Relaxed point defects in SnTaO3 (C2)

Each is one defect in a periodic cell, named by the atoms that it adds and removes. Nearby atoms may have rearranged, and its site needn't be the most stable one. Unless it was free, the lattice is the bulk crystal's, which may come from another functional.

One O vacancy (O35Sn12Ta12), relaxed in r2SCAN:
59
Lattice="6.9173 0 -6.8711 6.3394 -4.5923 6.8472 -5.3027 -9.1845 0.0096" pbc="T T T"
O 4.629 -8.084 -4.62
O 1.305 -6.124 -4.589
O 4.481 -4.411 -4.566
O 7.184 -3.393 -4.47
O 4.006 -1.568 -4.525
O 1.995 -8.731 -3.874
Ta 3.73 -9.401 -3.582
Ta 0.513 -7.597 -3.586
Ta 3.479 -3.128 -3.463
Ta 6.15 -7.641 -3.421
Ta 0.847 -4.557 -3.397
Ta 6.094 -4.568 -3.418
Ta 3.351 -0.058 -3.36
Ta 8.772 -3.231 -3.32
O 3.017 -10.789 -2.314
O -0.296 -8.894 -2.335
O 5.011 -8.888 -2.266
O 7.704 -8.006 -2.34
O 0.327 -6.213 -2.283
O 5.526 -6.156 -2.316
O 2.473 -4.407 -2.294
O 10.368 -3.522 -2.261
O 5.07 -3.362 -2.341
O 2.85 -1.616 -2.296
O 7.725 -4.456 -2.245
Sn 2.673 -1.619 -0.054
Sn 2.675 -10.765 0.038
Sn 7.952 -10.73 -0.03
Sn -0.003 -6.151 0.047
Sn 5.3 -6.173 0.045
Sn 10.578 -6.179 -0.014
Sn 2.657 -4.634 0.035
Sn 0.002 -9.204 0.052
Sn 5.312 -9.209 0.081
Sn 7.938 -4.646 0.06
O 5.354 -12.537 2.243
O 2.389 -10.802 2.318
O 0.229 -8.978 2.288
O 5.525 -9.019 2.31
O 2.903 -8.045 2.332
O 8.184 -7.968 2.33
O -0.224 -6.153 2.323
O 5.053 -6.233 2.327
O 2.854 -4.468 2.344
O 8.121 -4.417 2.31
O 2.582 -1.733 2.3
O 5.519 -3.469 2.371
Ta 1.794 -12.297 3.444
Ta 1.831 -9.211 3.421
Ta 4.485 -7.768 3.447
Ta 4.477 -4.682 3.446
O 1.231 -10.775 4.545
O 3.358 -12.639 4.584
O 3.454 -9.036 4.579
O 6.096 -8.043 4.555
O 3.941 -6.246 4.577
O 6.102 -4.428 4.629
Sn 6.31 -4.63 6.74
Sn 3.678 -9.219 6.834

One Sn vacancy (O36Sn11Ta12), relaxed in r2SCAN:
59
Lattice="6.9173 0 -6.8711 6.3394 -4.5923 6.8472 -5.3027 -9.1845 0.0096" pbc="T T T"
O 1.893 -8.988 -4.796
O 1.365 -6.205 -4.676
O 4.602 -8.032 -4.603
O 4.553 -4.36 -4.624
O 3.995 -1.616 -4.571
O 7.217 -3.414 -4.54
Ta 0.833 -7.728 -3.615
Ta 3.555 -9.18 -3.495
Ta 6.172 -4.631 -3.491
Ta 3.484 -0.034 -3.455
Ta 6.168 -7.728 -3.404
Ta 3.502 -3.158 -3.38
Ta 8.781 -3.101 -3.367
O 2.401 -8.032 -2.488
O 7.816 -7.96 -2.411
O 0.282 -6.212 -2.409
O 2.928 -10.744 -2.297
O -0.182 -8.974 -2.343
O 5.083 -8.941 -2.312
O 5.609 -6.187 -2.262
O 2.421 -4.422 -2.339
O 7.731 -4.371 -2.259
O 5.075 -3.495 -2.322
O 10.332 -3.45 -2.266
O 2.969 -1.616 -2.28
Sn -0.092 -6.071 -0.224
Sn -0.023 -9.067 -0.056
Sn 5.212 -5.895 -0.085
Sn 2.374 -10.857 0.001
Sn 10.365 -6.395 0.039
Sn 2.555 -4.573 0.041
Sn 2.81 -1.609 0.017
Sn 10.308 -9.448 0.1
Sn 7.936 -4.624 0.078
Sn -0.034 -0.708 0.078
Sn 4.323 -8.68 0.448
O 5.545 -12.678 2.229
O 5.564 -8.919 2.167
O 3.095 -8.145 2.191
O 8.311 -8.048 2.228
O -2.872 -10.793 2.299
O 2.386 -10.837 2.275
O 0.295 -8.966 2.252
O -0.258 -6.187 2.309
O 2.919 -4.36 2.311
O 8.161 -4.387 2.31
O 5.026 -6.147 2.367
O 5.589 -3.423 2.463
Ta 7.225 -9.258 3.211
Ta 1.895 -9.241 3.406
Ta 4.508 -4.588 3.498
Ta 1.869 -12.291 3.605
Ta 4.591 -7.677 3.551
O 6.192 -8.055 4.452
O 3.505 -12.646 4.574
O 1.418 -10.706 4.575
O 3.496 -8.919 4.566
O 3.994 -6.188 4.659
O 6.115 -4.347 4.774

One interstitial H atom (HO24Sn8Ta8), relaxed in r2SCAN with the lattice free:
41
Lattice="-0.0041 9.2207 0.0119 -4.2996 -4.5996 6.9535 6.3648 -4.6044 6.9154" pbc="T T T"
Sn -0.008 3.063 0.021
O 0.225 0.215 2.292
O -0.304 3.008 2.34
O 0.165 5.793 2.366
Ta -0.818 1.454 3.447
Ta 1.724 6.086 3.392
Ta 1.847 -0.022 3.455
Ta -0.868 4.552 3.519
O 1.348 -1.628 4.601
O -1.866 0.197 4.638
O 3.47 0.177 4.625
O 0.762 1.117 4.561
O -1.364 2.98 4.614
O 3.99 2.997 4.589
O 0.772 4.839 4.614
O -1.937 5.725 4.606
O 3.48 5.842 4.58
H 3.805 -2.839 5.297
Sn -1.651 -0.002 6.816
Sn 1.026 -1.557 6.884
Sn 6.345 4.607 6.937
Sn 1.009 -4.615 6.97
Sn 3.68 0.012 6.988
Sn -1.662 3.064 6.952
Sn 3.679 3.062 6.957
O 1.245 -4.397 9.248
O -1.38 -3.453 9.334
O 3.951 -3.484 9.291
O 0.774 -1.628 9.27
O 3.904 0.205 9.253
O 1.297 1.11 9.262
O -1.982 3.018 9.255
O 3.387 2.996 9.261
O -1.43 0.223 9.401
Ta 0.263 -0.097 10.323
Ta 2.862 -4.642 10.381
Ta 2.858 1.474 10.413
Ta 0.204 -3.167 10.466
O 2.335 -6.213 11.524
O 1.818 -3.475 11.511
O 1.767 0.257 11.57

N in place of one O atom (NO35Sn12Ta12, charge +1), loosely relaxed in r2SCAN:
60
Lattice="6.9173 0 -6.8711 6.3394 -4.5923 6.8472 -5.3027 -9.1845 0.0096" pbc="T T T"
Sn 2.925 -6.826 -6.074
O 1.795 -9.098 -4.564
O 4.268 -7.87 -4.611
N 1.557 -6.276 -4.613
O 4.511 -4.324 -4.634
O 7.182 -3.473 -4.569
O 3.988 -1.57 -4.596
Ta 0.791 -7.725 -3.474
Ta 6.069 -7.711 -3.491
Ta 8.759 -3.156 -3.456
Ta 3.397 -9.26 -3.371
Ta 6.103 -4.618 -3.449
Ta 3.444 -3.111 -3.431
O 7.728 -7.86 -2.508
O 5.053 -8.957 -2.408
O 0.23 -6.186 -2.368
O 2.865 -10.836 -2.276
O -0.302 -8.998 -2.255
O 2.322 -8.125 -2.263
O 5.542 -6.191 -2.297
O 2.415 -4.407 -2.348
O 7.706 -4.412 -2.275
O 10.307 -3.5 -2.328
O 5.036 -3.447 -2.335
O 2.878 -1.595 -2.308
Sn -0.142 -9.174 -0.075
Sn 0.094 -6.113 -0.14
Sn 5.209 -5.993 -0.074
Sn 2.634 -4.56 -0.051
Sn 2.283 -10.906 -0.041
Sn 10.619 -6.106 0.02
Sn 7.929 -4.662 0.007
Sn -2.354 -4.489 0.01
Sn 2.628 -1.63 -0.014
Sn 0.072 -0.193 -0.029
Sn 4.267 -8.74 0.443
O 2.315 -10.78 2.206
O 0.173 -8.963 2.214
O 5.525 -8.977 2.152
O 3.039 -8.161 2.172
O 8.236 -7.981 2.23
O -0.405 -6.178 2.217
O 2.882 -4.397 2.23
O 8.139 -4.353 2.229
O 5.522 -12.621 2.306
O -2.904 -10.789 2.316
O 5.002 -6.197 2.303
O 5.532 -3.436 2.331
Ta 7.224 -9.288 3.179
Ta 1.811 -9.203 3.401
Ta 4.49 -4.616 3.422
Ta 9.757 -4.595 3.392
Ta 1.806 -12.255 3.461
Ta 4.573 -7.711 3.522
O 3.399 -12.604 4.527
O 1.3 -10.696 4.501
O 6.14 -8.085 4.451
O 3.423 -8.928 4.571
O 3.986 -6.197 4.616
O 6.093 -4.362 4.621

N in place of one O atom (NO35Sn12Ta12, charge +3), loosely relaxed in r2SCAN:
60
Lattice="6.9173 0 -6.8711 6.3394 -4.5923 6.8472 -5.3027 -9.1845 0.0096" pbc="T T T"
Sn 3.356 -6.207 -5.65
O 1.873 -8.945 -4.807
O 7.099 -3.476 -4.589
O 3.983 -1.645 -4.593
O 4.329 -7.781 -4.537
N 1.592 -6.174 -4.531
O 4.311 -4.597 -4.499
Ta 0.796 -7.704 -3.555
Ta 3.424 -9.244 -3.465
Ta 6.064 -4.646 -3.458
Ta 8.692 -3.159 -3.458
Ta 6.13 -7.732 -3.438
Ta 3.393 -3.125 -3.397
O 7.778 -7.891 -2.474
O 5.058 -9.012 -2.447
O 2.302 -8.167 -2.367
O 5.037 -3.431 -2.373
O 2.835 -10.808 -2.322
O -0.262 -9.013 -2.284
O 0.198 -6.235 -2.348
O 5.582 -6.213 -2.275
O 7.676 -4.42 -2.289
O 10.251 -3.429 -2.305
O 2.893 -1.592 -2.273
O 2.329 -4.342 -2.231
Sn -1.728 -4.278 -0.54
Sn 2.364 -10.929 -0.067
Sn -0.054 -9.242 -0.127
Sn 0.318 -6.306 -0.028
Sn 10.448 -6.185 0.044
Sn 5.248 -5.987 -0.036
Sn 7.884 -4.663 0.046
Sn 2.71 -4.549 0.015
Sn 2.741 -1.642 -0.009
Sn -0.028 -0.57 -0.002
Sn 4.349 -8.778 0.387
O 3.029 -8.148 2.128
O 2.358 -10.818 2.217
O 0.203 -8.979 2.219
O 5.532 -8.922 2.181
O -0.375 -6.209 2.194
O 8.146 -4.39 2.239
O 2.332 -1.611 2.247
O 5.535 -12.665 2.262
O 8.148 -7.946 2.337
O 5.021 -6.113 2.281
O 2.876 -4.372 2.265
O 5.549 -3.439 2.402
Ta 7.17 -9.281 3.306
Ta 1.812 -9.252 3.4
Ta 4.499 -7.627 3.372
Ta 9.779 -4.616 3.397
Ta 1.835 -12.272 3.499
Ta 4.464 -4.545 3.52
O 3.438 -12.633 4.53
O 1.307 -10.707 4.506
O 3.447 -8.932 4.53
O 5.928 -8.129 4.609
O 3.942 -6.179 4.575
O 6.065 -4.312 4.756

N in place of one O atom (NO35Sn12Ta12, atomic moments summing to 0.5 μB), loosely relaxed in r2SCAN:
60
Lattice="6.9173 0 -6.8711 6.3394 -4.5923 6.8472 -5.3027 -9.1845 0.0096" pbc="T T T"
N 1.396 -6.198 -4.672
O 1.829 -9.052 -4.609
O 4.498 -8.055 -4.553
O 4.507 -4.376 -4.609
O 4.018 -1.591 -4.569
O 7.179 -3.464 -4.546
Ta 0.82 -7.672 -3.505
Ta 3.434 -9.224 -3.432
Ta 6.096 -7.732 -3.442
Ta 6.112 -4.63 -3.437
Ta 3.463 -3.128 -3.422
Ta 8.762 -3.144 -3.432
Ta 3.479 -0.018 -3.416
O 2.912 -10.801 -2.282
O 5.047 -8.967 -2.258
O 2.381 -8.044 -2.347
O 7.691 -8.023 -2.346
O 0.267 -6.188 -2.316
O 5.564 -6.198 -2.286
O 2.426 -4.396 -2.294
O 7.722 -4.402 -2.26
O 5.053 -3.46 -2.318
O 10.339 -3.468 -2.323
O 2.926 -1.607 -2.28
O -0.244 -8.981 -2.248
Sn 0.046 -6.143 -0.064
Sn 2.504 -10.769 0.008
Sn -0.04 -9.161 -0.038
Sn 5.012 -9.05 0.026
Sn 5.248 -6.083 -0.01
Sn 10.594 -6.112 0.007
Sn 2.639 -4.564 -0.03
Sn 7.928 -4.594 0.026
Sn -2.48 -4.526 -0.01
Sn 2.673 -1.58 0.01
Sn 0.044 -0.151 0
Sn 8.46 -10.985 0.212
O 5.528 -8.943 2.208
O 5.538 -12.639 2.302
O -2.906 -10.806 2.302
O 2.355 -10.799 2.273
O 0.221 -8.987 2.266
O 2.932 -8.094 2.319
O 8.221 -7.965 2.296
O -0.296 -6.204 2.284
O 5.012 -6.19 2.29
O 2.882 -4.392 2.256
O 8.181 -4.379 2.256
O 5.551 -3.447 2.337
Ta 7.179 -9.234 3.296
Ta 1.832 -9.218 3.443
Ta 4.491 -4.623 3.432
Ta 1.838 -12.312 3.46
Ta 4.512 -7.729 3.461
O 6.076 -8.085 4.511
O 3.427 -12.64 4.554
O 1.336 -10.784 4.593
O 3.454 -8.976 4.62
O 3.959 -6.196 4.592
O 6.111 -4.408 4.606

N in place of one O atom (NO35Sn12Ta12, charge +2, atomic moments summing to 0.6 μB), loosely relaxed in r2SCAN:
60
Lattice="6.9173 0 -6.8711 6.3394 -4.5923 6.8472 -5.3027 -9.1845 0.0096" pbc="T T T"
Sn 3.319 -6.31 -5.682
O 1.847 -9.031 -4.586
O 7.103 -3.489 -4.603
O 3.987 -1.639 -4.612
O 4.31 -7.82 -4.483
N 1.59 -6.227 -4.499
O 4.31 -4.616 -4.536
Ta 0.808 -7.732 -3.455
Ta 6.057 -4.652 -3.48
Ta 8.702 -3.17 -3.478
Ta 3.411 -9.266 -3.355
Ta 6.117 -7.746 -3.409
Ta 3.388 -3.136 -3.447
O 5.068 -9 -2.357
O 7.768 -7.905 -2.444
O 5.027 -3.434 -2.408
O 10.283 -3.446 -2.36
O 2.838 -10.851 -2.282
O 0.197 -6.225 -2.306
O 5.573 -6.205 -2.275
O 2.334 -4.353 -2.267
O 7.679 -4.436 -2.313
O 2.876 -1.612 -2.305
O -0.284 -9.031 -2.236
O 2.323 -8.156 -2.23
Sn -1.707 -4.204 -0.489
Sn -0.119 -9.304 -0.071
Sn 5.253 -5.972 -0.057
Sn 2.333 -10.941 -0.05
Sn 0.28 -6.312 -0.025
Sn 10.685 -6.017 0.026
Sn 7.952 -4.701 -0.005
Sn 2.689 -4.544 -0.028
Sn 2.575 -1.608 -0.015
Sn 0.064 -0.053 -0.008
Sn 4.319 -8.759 0.369
O 3.009 -8.143 2.15
O 2.367 -10.792 2.199
O 5.52 -8.939 2.177
O -0.383 -6.234 2.215
O 5.024 -6.141 2.247
O 2.855 -4.384 2.221
O 8.172 -4.39 2.201
O 5.565 -12.666 2.31
O -2.953 -10.784 2.306
O 0.188 -8.996 2.257
O 8.136 -7.977 2.304
O 5.543 -3.42 2.291
Ta 7.16 -9.306 3.292
Ta 1.836 -12.288 3.42
Ta 1.813 -9.253 3.425
Ta 4.496 -7.638 3.382
Ta 4.48 -4.552 3.419
Ta 9.78 -4.629 3.402
O 3.422 -12.631 4.498
O 1.308 -10.744 4.482
O 3.946 -6.162 4.537
O 3.443 -8.921 4.554
O 5.934 -8.144 4.595
O 6.09 -4.361 4.58

One O vacancy (O35Sn12Ta12, charge +2), loosely relaxed in r2SCAN:
59
Lattice="6.9173 0 -6.8711 6.3394 -4.5923 6.8472 -5.3027 -9.1845 0.0096" pbc="T T T"
O 1.845 -9.058 -4.63
O 7.255 -3.48 -4.576
O 3.878 -1.667 -4.589
O 4.531 -8.018 -4.53
O 1.241 -6.217 -4.545
O 4.559 -4.34 -4.53
Ta 0.795 -7.847 -3.514
Ta 6.224 -4.665 -3.485
Ta 3.476 -9.193 -3.443
Ta 6.12 -7.746 -3.405
Ta 8.795 -3.095 -3.4
Ta 0.558 -4.834 -3.269
Ta 3.738 -3.058 -3.279
O 2.297 -4.217 -2.872
O 2.384 -8.014 -2.382
O 2.907 -10.771 -2.292
O -0.225 -9.05 -2.302
O 5.084 -9.008 -2.267
O 7.704 -8.045 -2.311
O 0.086 -6.338 -2.264
O 5.587 -6.185 -2.313
O 7.776 -4.404 -2.277
O 5.239 -3.371 -2.251
O 10.387 -3.424 -2.349
O 2.949 -1.582 -2.244
Sn 7.941 -10.761 -0.059
Sn 10.573 -6.139 -0.054
Sn 2.654 -10.754 0.002
Sn 0 -9.228 0.004
Sn 5.294 -9.188 -0.047
Sn 5.307 -6.149 -0.028
Sn 7.937 -4.581 -0.012
Sn 2.631 -1.541 0.04
Sn -0.051 -6.234 0.072
Sn 2.629 -4.615 0.185
O 5.62 -8.877 2.244
O 5.53 -12.726 2.255
O -2.879 -10.778 2.311
O 2.416 -10.763 2.287
O 0.239 -8.975 2.268
O 2.923 -8.012 2.327
O -0.191 -6.222 2.299
O 5.082 -6.163 2.296
O 2.898 -4.397 2.257
O 8.141 -4.408 2.257
O 5.55 -3.384 2.305
Ta 1.847 -12.281 3.404
Ta 1.846 -9.198 3.43
Ta 4.469 -7.658 3.43
Ta 4.541 -4.584 3.412
Ta 9.744 -4.606 3.427
O 3.448 -12.579 4.515
O 1.296 -10.772 4.567
O 3.457 -8.974 4.592
O 5.984 -8.117 4.628
O 3.942 -6.161 4.561
O 6.144 -4.393 4.562
Sn 3.691 -9.18 6.795
Sn 6.325 -4.612 6.807

One O vacancy (O35Sn12Ta12, charge -2), loosely relaxed in r2SCAN:
59
Lattice="6.9173 0 -6.8711 6.3394 -4.5923 6.8472 -5.3027 -9.1845 0.0096" pbc="T T T"
O 1.768 -9.13 -4.56
O 4.518 -8.066 -4.589
O 4.522 -4.376 -4.603
O 4.042 -1.583 -4.575
O 7.183 -3.435 -4.539
Ta 0.841 -7.546 -3.627
Ta 3.406 -9.186 -3.468
Ta 6.094 -7.751 -3.461
Ta 3.471 -3.116 -3.451
Ta -1.759 -9.159 -3.444
Ta 6.133 -4.627 -3.433
Ta 8.775 -3.103 -3.446
Ta 0.768 -4.567 -3.34
O 2.471 -7.765 -2.555
O -0.134 -8.907 -2.366
O 10.367 -3.444 -2.353
O 2.903 -10.749 -2.311
O 5.044 -8.979 -2.284
O 7.669 -8.071 -2.344
O 0.247 -6.159 -2.278
O 5.574 -6.209 -2.305
O 2.425 -4.368 -2.263
O 7.735 -4.381 -2.275
O 5.038 -3.467 -2.33
O 2.972 -1.575 -2.32
Sn 0.052 -9.213 -0.077
Sn 2.73 -10.745 0.04
Sn -5.278 -9.169 0.003
Sn 5.415 -9.218 -0.011
Sn 10.534 -9.249 0.003
Sn 0.032 -6.169 -0.035
Sn 5.306 -6.192 -0.024
Sn 10.671 -6.202 -0.027
Sn 2.698 -4.609 0.009
Sn 7.996 -4.646 0.004
Sn 2.666 -1.576 -0.029
Sn 7.949 -10.736 0.664
O 0.213 -9.01 2.247
O 8.218 -4.422 2.239
O 5.492 -12.459 2.277
O -2.872 -10.79 2.301
O 2.4 -10.834 2.257
O 5.523 -8.972 2.29
O 2.865 -8.098 2.323
O 8.225 -8.101 2.299
O -0.269 -6.201 2.305
O 5.01 -6.234 2.287
O 2.858 -4.419 2.272
O 5.545 -3.48 2.294
Ta 1.844 -12.367 3.423
Ta 4.418 -7.758 3.421
Ta 4.489 -4.645 3.409
Ta 1.788 -9.299 3.453
O 3.454 -12.647 4.514
O 1.258 -10.862 4.497
O 3.877 -6.219 4.539
O 6.132 -4.502 4.523
O 3.411 -9.05 4.59
O 5.998 -8.043 4.598

One O vacancy (O35Sn12Ta12, charge +1, atomic moments summing to 0.5 μB), loosely relaxed in r2SCAN:
59
Lattice="6.9173 0 -6.8711 6.3394 -4.5923 6.8472 -5.3027 -9.1845 0.0096" pbc="T T T"
O 1.852 -9.014 -4.622
O 1.326 -6.198 -4.557
O 4.457 -4.395 -4.569
O 7.162 -3.453 -4.568
O 3.792 -1.698 -4.608
O 4.547 -8.05 -4.545
Ta 0.798 -7.794 -3.486
Ta 6.121 -4.65 -3.486
Ta 3.475 -9.205 -3.442
Ta 6.135 -7.751 -3.427
Ta 8.742 -3.123 -3.431
Ta 0.759 -4.718 -3.315
Ta 3.514 -3.158 -3.319
O 2.386 -8.039 -2.361
O 2.909 -10.777 -2.297
O -0.241 -9.031 -2.308
O 5.1 -9.01 -2.279
O 7.737 -8.029 -2.343
O 0.215 -6.255 -2.288
O 5.569 -6.206 -2.323
O 2.402 -4.398 -2.29
O 7.701 -4.395 -2.291
O 5.072 -3.445 -2.296
O 10.326 -3.442 -2.333
O 2.885 -1.616 -2.278
Sn 2.659 -10.738 -0.009
Sn 7.957 -10.736 -0.033
Sn -0.009 -9.209 -0.01
Sn 5.317 -9.17 -0.03
Sn -0.018 -6.19 0.045
Sn 5.284 -6.135 -0.028
Sn 10.577 -6.143 -0.046
Sn 7.927 -4.58 -0.029
Sn 2.62 -1.556 0.019
Sn 2.631 -4.61 0.092
O 5.699 -8.843 2.223
O 8.142 -4.381 2.23
O 5.55 -12.719 2.258
O -2.922 -10.791 2.298
O 2.415 -10.769 2.278
O 0.273 -8.966 2.251
O 2.985 -8.04 2.297
O -0.24 -6.205 2.284
O 5.06 -6.137 2.277
O 2.867 -4.389 2.267
O 5.532 -3.376 2.326
Ta 1.843 -12.287 3.413
Ta 1.893 -9.189 3.414
Ta 4.542 -7.672 3.406
Ta 4.5 -4.575 3.424
Ta 9.754 -4.646 3.386
O 3.44 -12.637 4.503
O 1.344 -10.754 4.565
O 3.514 -8.965 4.571
O 6.103 -8.044 4.565
O 3.98 -6.178 4.556
O 6.115 -4.365 4.578
Sn 3.689 -9.177 6.814
Sn 6.331 -4.599 6.822

One O vacancy (O35Sn12Ta12, charge +2), relaxed in HSE06:
59
Lattice="6.9173 0 -6.8711 6.3394 -4.5923 6.8472 -5.3027 -9.1845 0.0096" pbc="T T T"
O 4.648 -8.1 -4.603
O 1.293 -6.126 -4.589
O 4.508 -4.363 -4.577
O 7.206 -3.404 -4.46
O 3.99 -1.552 -4.526
O 1.988 -8.749 -3.954
Ta 3.717 -9.382 -3.557
Ta 0.539 -7.601 -3.557
Ta 6.148 -7.636 -3.397
Ta 0.86 -4.563 -3.385
Ta 6.105 -4.559 -3.404
Ta 3.488 -3.112 -3.444
Ta 3.371 -0.038 -3.352
Ta 8.779 -3.208 -3.317
O 3.038 -10.766 -2.283
O -0.279 -8.874 -2.301
O 7.69 -8.028 -2.32
O 5.568 -6.139 -2.28
O 2.473 -4.368 -2.255
O 10.365 -3.53 -2.259
O 5.065 -3.377 -2.326
O 2.894 -1.596 -2.265
O 4.992 -8.84 -2.23
O 0.397 -6.212 -2.246
O 7.725 -4.408 -2.213
Sn 7.976 -10.697 -0.02
Sn 10.608 -9.171 -0.017
Sn 10.604 -6.151 0.005
Sn 2.668 -4.599 0.042
Sn 2.7 -1.598 -0.046
Sn 2.681 -10.744 0.057
Sn 0.004 -9.151 0.09
Sn 5.303 -9.166 0.102
Sn 0.009 -6.117 0.072
Sn 5.326 -6.144 0.059
Sn 7.954 -4.602 0.061
O 5.384 -12.527 2.273
O 2.369 -10.78 2.312
O 5.552 -8.983 2.303
O 0.253 -8.936 2.286
O 8.21 -7.988 2.346
O 5.034 -6.221 2.322
O -0.251 -6.144 2.327
O 2.871 -4.422 2.328
O 8.155 -4.378 2.294
O 2.552 -1.702 2.302
O 2.929 -8.058 2.352
O 5.537 -3.471 2.371
Ta 1.806 -12.287 3.436
Ta 1.843 -9.199 3.442
Ta 4.482 -4.669 3.444
Ta 4.5 -7.754 3.465
O 3.356 -12.652 4.587
O 1.278 -10.772 4.572
O 3.449 -8.99 4.619
O 6.091 -8.074 4.57
O 3.991 -6.227 4.605
O 6.109 -4.403 4.621
Sn 6.332 -4.585 6.7

One O vacancy (O35Sn12Ta12, charge +1, atomic moments summing to 0.7 μB), loosely relaxed in HSE06:
59
Lattice="6.9173 0 -6.8711 6.3394 -4.5923 6.8472 -5.3027 -9.1845 0.0096" pbc="T T T"
O 4.641 -8.089 -4.601
O 1.301 -6.119 -4.578
O 4.502 -4.368 -4.567
O 7.204 -3.388 -4.451
O 3.992 -1.551 -4.52
O 1.993 -8.737 -3.916
Ta 3.722 -9.383 -3.56
Ta 0.537 -7.593 -3.563
Ta 6.155 -7.632 -3.407
Ta 0.859 -4.555 -3.382
Ta 6.105 -4.557 -3.407
Ta 3.488 -3.111 -3.442
Ta 3.366 -0.04 -3.354
Ta 8.784 -3.213 -3.306
O 3.043 -10.766 -2.285
O -0.279 -8.877 -2.317
O 7.702 -8.011 -2.331
O 0.379 -6.21 -2.255
O 5.561 -6.14 -2.29
O 2.479 -4.382 -2.268
O 5.07 -3.37 -2.328
O 2.899 -1.596 -2.269
O 5.004 -8.848 -2.246
O 7.724 -4.42 -2.221
O 10.366 -3.531 -2.247
Sn 7.966 -10.702 -0.028
Sn 10.59 -9.189 -0.022
Sn 5.292 -6.147 0.047
Sn 10.599 -6.145 0.002
Sn 2.677 -4.616 0.048
Sn 2.709 -1.606 -0.043
Sn 2.702 -10.75 0.061
Sn 0.024 -9.177 0.071
Sn 5.325 -9.166 0.094
Sn 0.027 -6.124 0.061
Sn 7.931 -4.639 0.065
O 5.377 -12.522 2.273
O 2.373 -10.785 2.32
O 5.549 -8.991 2.315
O 0.249 -8.941 2.29
O 2.927 -8.049 2.348
O 5.042 -6.22 2.334
O -0.244 -6.138 2.327
O 8.141 -4.388 2.311
O 2.571 -1.71 2.319
O 8.201 -7.968 2.355
O 2.865 -4.439 2.352
O 5.529 -3.464 2.384
Ta 1.843 -9.198 3.434
Ta 1.802 -12.288 3.45
Ta 4.5 -7.755 3.462
Ta 4.485 -4.673 3.455
O 3.36 -12.644 4.589
O 1.269 -10.762 4.565
O 3.454 -9.005 4.601
O 6.093 -8.066 4.573
O 3.984 -6.233 4.602
O 6.107 -4.402 4.632
Sn 6.325 -4.6 6.734

One O vacancy (O35Sn12Ta12), loosely relaxed in HSE06:
59
Lattice="6.9173 0 -6.8711 6.3394 -4.5923 6.8472 -5.3027 -9.1845 0.0096" pbc="T T T"
Sn 1.659 -9.126 -6.242
O 4.543 -8.098 -4.575
O 1.321 -6.165 -4.569
O 4.478 -4.404 -4.586
O 3.992 -1.633 -4.571
O 7.151 -3.485 -4.538
Ta 6.132 -7.727 -3.468
Ta 3.447 -0.056 -3.456
Ta 3.559 -9.29 -3.445
Ta 0.718 -7.653 -3.439
Ta 6.089 -4.634 -3.424
Ta 8.749 -3.189 -3.449
Ta 3.454 -3.149 -3.438
O 2.342 -8.135 -2.559
O 7.681 -8.072 -2.37
O 10.342 -3.453 -2.358
O 2.936 -10.814 -2.316
O -0.233 -8.973 -2.306
O 5.076 -9.011 -2.303
O 0.224 -6.191 -2.317
O 5.569 -6.225 -2.322
O 2.406 -4.399 -2.293
O 7.717 -4.42 -2.286
O 5.038 -3.462 -2.333
O 2.922 -1.604 -2.309
Sn 7.978 -10.759 -0.051
Sn 2.587 -1.526 -0.051
Sn 2.648 -10.762 0.006
Sn -0.034 -9.195 -0.01
Sn 5.312 -9.192 0.044
Sn 10.582 -9.144 -0.031
Sn -0.008 -6.133 0.036
Sn 5.306 -6.149 0.02
Sn 10.72 -6.108 -0.004
Sn 2.651 -4.553 0.021
Sn 7.974 -4.619 -0.001
O 0.247 -8.977 2.236
O 8.191 -4.392 2.245
O 5.582 -12.694 2.253
O 2.372 -10.787 2.283
O 5.517 -8.959 2.253
O 2.91 -8.028 2.325
O 8.188 -8.003 2.314
O -0.277 -6.204 2.281
O 5.025 -6.179 2.289
O 2.888 -4.378 2.251
O 5.566 -3.43 2.302
O 2.329 -1.643 2.263
Ta 1.86 -9.224 3.395
Ta 7.141 -9.172 3.394
Ta 4.483 -7.694 3.438
Ta 4.54 -4.59 3.439
Ta 1.84 -12.338 3.457
O 3.468 -12.635 4.497
O 6.071 -8.045 4.513
O 1.339 -10.787 4.566
O 3.45 -8.963 4.578
O 3.981 -6.18 4.573
O 6.117 -4.365 4.555

One interstitial H atom (HO36Sn12Ta12, charge +1), loosely relaxed in r2SCAN:
61
Lattice="6.9173 0 -6.8711 6.3394 -4.5923 6.8472 -5.3027 -9.1845 0.0096" pbc="T T T"
O 1.307 -6.236 -4.552
O 4.508 -4.421 -4.593
O 1.854 -8.987 -4.55
O 4.559 -8.064 -4.54
O 7.186 -3.451 -4.518
O 3.985 -1.611 -4.535
Ta 3.504 -9.233 -3.446
Ta 6.133 -7.723 -3.398
Ta 0.806 -4.631 -3.41
Ta 6.126 -4.622 -3.417
Ta 3.467 -3.182 -3.444
Ta 8.772 -3.151 -3.405
Ta 0.909 -7.724 -3.329
Ta 3.389 -0.11 -3.325
O -0.222 -9.007 -2.363
O 2.934 -10.787 -2.278
O 5.093 -8.997 -2.254
O 7.718 -8.055 -2.321
O 2.47 -8.004 -2.293
O 5.577 -6.203 -2.275
O 2.435 -4.42 -2.257
O 5.05 -3.45 -2.325
O 10.357 -3.468 -2.303
O 2.86 -1.65 -2.269
O 0.292 -6.205 -2.24
O 7.737 -4.409 -2.246
Sn 2.625 -10.743 -0.01
Sn 7.954 -10.742 -0.014
Sn 5.295 -9.168 0.003
Sn 10.595 -6.161 -0.007
Sn -0.007 -6.147 0.044
Sn 5.312 -6.144 0.022
Sn -2.637 -4.6 0.017
Sn 2.654 -4.617 0.017
Sn 7.96 -4.612 -0.001
Sn 2.636 -1.592 0.047
Sn 0.001 -0.024 0.004
Sn -0.01 -9.196 0.107
H 5.132 -11.943 1.672
O 5.498 -12.552 2.332
O -2.885 -10.806 2.319
O 2.419 -10.798 2.316
O 0.244 -9.001 2.278
O 5.524 -9.014 2.277
O 8.215 -8.086 2.306
O 2.915 -8.038 2.334
O -0.243 -6.202 2.321
O 5.05 -6.204 2.303
O 2.892 -4.394 2.282
O 8.224 -4.367 2.275
O 5.569 -3.455 2.343
Ta 1.872 -9.217 3.438
Ta 4.506 -7.731 3.44
Ta 1.835 -12.316 3.451
Ta 4.498 -4.635 3.451
O 6.101 -8.042 4.537
O 3.404 -12.686 4.608
O 1.312 -10.795 4.591
O 3.479 -9.003 4.603
O 3.958 -6.209 4.588
O 6.117 -4.41 4.61
